Relaxed structures: P2/c YTaO4(001) on Cm ScAl3N4(010) [wurtzite (11-20)]

2 cells of YTaO4(001) on 1 of ScAl3N4(010), with [010] along [001]; the film is strained by +2.9% and −1.0% in the plane and −0.3% along its normal. The learned potential PET-MAD placed the film on the substrate, for up to three pairs of terminations. DFT then relaxed up to 6 Å on each side of the interface, with the rest of the substrate held and the rest of the film rigid, and the same atoms of each slab alone.

The interface (36 Al, 48 N, 56 O, 12 Sc, 14 Ta and 14 Y atoms), relaxed in r2SCAN+rVV10:
180
Lattice="5.592 0 0 0.0003 10.1111 0 0 0 50.4" pbc="T T F"
Sc 2.716 4.989 6.839
N 4.553 9.406 6.92
N 4.642 4.471 7.123
N 2.858 1.934 7.205
N 2.779 6.927 7.2
Al 3.014 0.13 7.29
Al 4.407 7.66 7.324
Al 4.484 2.709 7.417
N 1.727 4.414 8.534
Sc 0.026 10.06 8.515
Al 5.574 5.096 8.613
N 0.006 2.033 8.711
Al 1.829 2.548 8.66
N 0.002 7.06 8.668
Al 1.869 7.601 8.656
N 2.005 9.515 8.653
Sc 2.772 5.04 10.192
N 4.581 9.48 10.192
Al 2.841 0.035 10.26
N 2.82 2.008 10.264
Al 4.686 2.615 10.301
N 4.776 4.523 10.257
N 2.784 7.117 10.279
Al 4.636 7.603 10.285
N 0.002 2.079 11.846
Al 1.863 2.544 11.846
N 1.758 4.414 11.846
Al 0.037 5.108 11.846
N 0.039 7.068 11.846
Al 1.907 7.681 11.846
N 1.998 9.583 11.846
Sc 0.002 10.11 11.846
Al 2.833 0.052 13.446
N 2.835 2.012 13.446
Al 4.702 2.625 13.446
N 4.794 4.527 13.446
Sc 2.797 5.054 13.446
N 2.798 7.134 13.446
Al 4.659 7.6 13.446
N 4.554 9.47 13.446
N 0.002 2.079 15.047
Al 1.863 2.544 15.047
N 1.758 4.414 15.047
Al 0.037 5.108 15.047
N 0.039 7.068 15.047
Al 1.907 7.681 15.047
N 1.998 9.583 15.047
Sc 0.002 10.11 15.047
Al 2.833 0.052 16.648
N 2.835 2.012 16.648
Al 4.702 2.625 16.648
N 4.794 4.527 16.648
Sc 2.797 5.054 16.648
N 2.798 7.134 16.648
Al 4.659 7.6 16.648
N 4.554 9.47 16.648
N 0.002 2.079 18.249
Al 1.863 2.544 18.249
N 1.758 4.414 18.249
Al 0.037 5.108 18.249
N 0.039 7.068 18.249
Al 1.907 7.681 18.249
N 1.998 9.583 18.249
Sc 0.002 10.11 18.249
Al 4.689 2.621 19.83
N 4.788 4.525 19.839
N 2.805 7.108 19.825
Al 4.657 7.595 19.837
Al 2.832 0.051 19.855
N 2.817 2.02 19.855
Sc 2.788 5.031 19.887
N 4.556 9.47 19.851
N 5.559 2.056 21.412
Al 1.817 2.541 21.442
Al 0.035 5.112 21.43
N 0.051 7.066 21.421
Al 1.919 7.654 21.415
N 1.771 4.42 21.548
N 2.006 9.564 21.46
Sc 0.006 10.087 21.456
N 2.754 1.986 23.049
Al 4.616 2.597 22.991
N 4.762 4.505 22.985
N 2.833 7.07 22.97
Al 4.679 7.572 23.04
Al 2.843 0.001 23.079
N 4.583 9.453 23.08
Sc 2.787 5.018 23.205
N 5.457 2.037 24.519
Al 1.665 2.493 24.531
Al 1.887 7.578 24.524
Al 5.591 5.103 24.555
N 0.091 6.993 24.577
Sc 0.025 0 24.674
N 2.023 9.443 24.668
N 1.708 4.353 24.93
O 4.453 4.591 25.859
O 2.753 6.749 25.86
O 4.343 9.591 26.043
O 1.884 1.601 26.079
Ta 2.724 4.939 26.689
Ta 2.576 10.002 26.658
Y 4.84 7.513 26.84
Y 5.293 2.595 26.876
O 1.221 8.859 27.314
O 1.36 3.928 27.587
O 3.368 1.21 28.034
O 3.903 3.866 28.161
O 3.182 6.194 28.2
O 3.703 8.893 28.264
O 0.247 6.425 28.499
O 0.365 1.324 28.581
Y 1.997 7.824 29.335
Ta 4.606 0.213 29.364
Y 2.135 2.737 29.368
Ta 4.65 5.261 29.416
O 0.255 9.098 30.097
O 0.296 4.064 30.151
O 4.001 1.523 30.683
O 3.225 4.235 30.725
O 3.219 9.303 30.738
O 4.046 6.543 30.755
O 1.333 1.676 31.215
O 1.333 6.732 31.215
Ta 2.546 0.516 32.013
Y 5.122 3.024 32.022
Ta 2.546 5.572 32.013
Y 5.122 8.08 32.022
O 1.319 4.391 32.802
O 1.319 9.446 32.802
O 3.254 1.825 33.319
O 3.984 4.539 33.328
O 3.255 6.881 33.319
O 3.984 9.595 33.328
O 0.325 1.975 33.847
O 0.325 7.03 33.847
Ta 4.691 0.792 34.634
Y 2.11 3.338 34.628
Ta 4.692 5.847 34.634
Y 2.111 8.394 34.628
O 0.31 4.686 35.433
O 0.31 9.742 35.433
O 3.224 4.85 35.939
O 3.225 9.905 35.939
O 4.01 2.108 35.952
O 4.01 7.164 35.952
O 1.333 2.272 36.459
O 1.333 7.327 36.459
Ta 2.546 1.111 37.257
Y 5.122 3.619 37.266
Ta 2.546 6.167 37.257
Y 5.122 8.675 37.266
O 1.319 4.986 38.045
O 1.319 10.042 38.045
O 3.288 2.43 38.495
O 3.288 7.486 38.495
O 3.965 0.069 38.633
O 3.965 5.125 38.633
O 0.386 2.529 39.073
O 0.386 7.585 39.073
Ta 4.733 1.402 39.874
Y 2.147 3.915 39.895
Ta 4.733 6.457 39.874
Y 2.147 8.971 39.895
O 0.355 0.222 40.703
O 0.355 5.277 40.703
O 3.932 2.75 40.976
O 3.932 7.806 40.976
O 3.344 0.293 41.418
O 3.344 5.349 41.418
O 1.246 2.904 41.774
O 1.246 7.959 41.774
Ta 2.39 1.593 42.537
Y 5.105 4.081 42.461
Ta 2.39 6.648 42.537
Y 5.105 9.137 42.461
O 1.174 0.503 43.387
O 1.174 5.559 43.387
O 3.624 2.477 43.576
O 3.624 7.532 43.576

The strained slab of P2/c YTaO4(001) alone (56 O, 14 Ta and 14 Y atoms), relaxed in r2SCAN+rVV10:
84
Lattice="5.592 0 0 0.0003 10.1111 0 0 0 32" pbc="T T F"
O 3.626 4.187 7.065
O 3.627 9.242 7.065
O 1.198 1.096 7.271
O 1.198 6.151 7.271
Ta 2.399 5.045 8.12
Ta 2.4 10.101 8.12
Y 5.109 2.553 8.17
Y 5.11 7.609 8.17
O 1.235 3.735 8.861
O 1.235 8.791 8.861
O 3.343 1.298 9.244
O 3.343 6.353 9.244
O 3.909 3.9 9.648
O 3.909 8.955 9.648
O 0.35 1.361 9.935
O 0.35 6.417 9.935
Y 2.145 2.737 10.736
Y 2.145 7.793 10.736
Ta 4.717 0.184 10.766
Ta 4.717 5.239 10.766
O 0.37 4.108 11.558
O 0.37 9.163 11.558
O 3.975 1.527 12.012
O 3.976 6.582 12.012
O 3.278 4.231 12.129
O 3.279 9.286 12.129
O 1.337 1.662 12.579
O 1.337 6.718 12.579
Ta 2.549 0.502 13.377
Y 5.126 3.01 13.386
Ta 2.549 5.558 13.377
Y 5.126 8.066 13.386
O 1.322 4.377 14.166
O 1.322 9.432 14.166
O 3.258 1.811 14.683
O 3.988 4.525 14.692
O 3.258 6.866 14.683
O 3.988 9.58 14.692
O 0.329 1.96 15.211
O 0.329 7.016 15.211
Ta 4.695 0.778 15.998
Y 2.114 3.324 15.992
Ta 4.695 5.833 15.998
Y 2.114 8.38 15.992
O 0.313 4.672 16.797
O 0.314 9.728 16.797
O 4.013 2.094 17.316
O 3.228 4.835 17.303
O 4.014 7.15 17.316
O 3.228 9.891 17.303
O 1.337 2.258 17.823
O 1.337 7.313 17.823
Ta 2.549 1.097 18.621
Y 5.126 3.605 18.63
Ta 2.549 6.153 18.621
Y 5.126 8.661 18.63
O 1.322 4.972 19.41
O 1.322 10.027 19.41
O 3.292 2.416 19.859
O 3.292 7.472 19.859
O 3.969 0.055 19.997
O 3.969 5.111 19.997
O 0.39 2.515 20.437
O 0.39 7.571 20.437
Ta 4.737 1.387 21.238
Ta 4.737 6.443 21.238
Y 2.15 3.901 21.259
Y 2.151 8.957 21.259
O 0.359 0.208 22.067
O 0.359 5.263 22.067
O 3.936 2.736 22.34
O 3.936 7.791 22.34
O 3.348 0.279 22.782
O 3.348 5.335 22.782
O 1.25 2.889 23.138
O 1.25 7.945 23.138
Y 5.109 4.067 23.825
Y 5.109 9.123 23.825
Ta 2.394 1.579 23.901
Ta 2.394 6.634 23.901
O 1.177 0.489 24.751
O 1.177 5.545 24.751
O 3.628 2.463 24.941
O 3.628 7.518 24.941
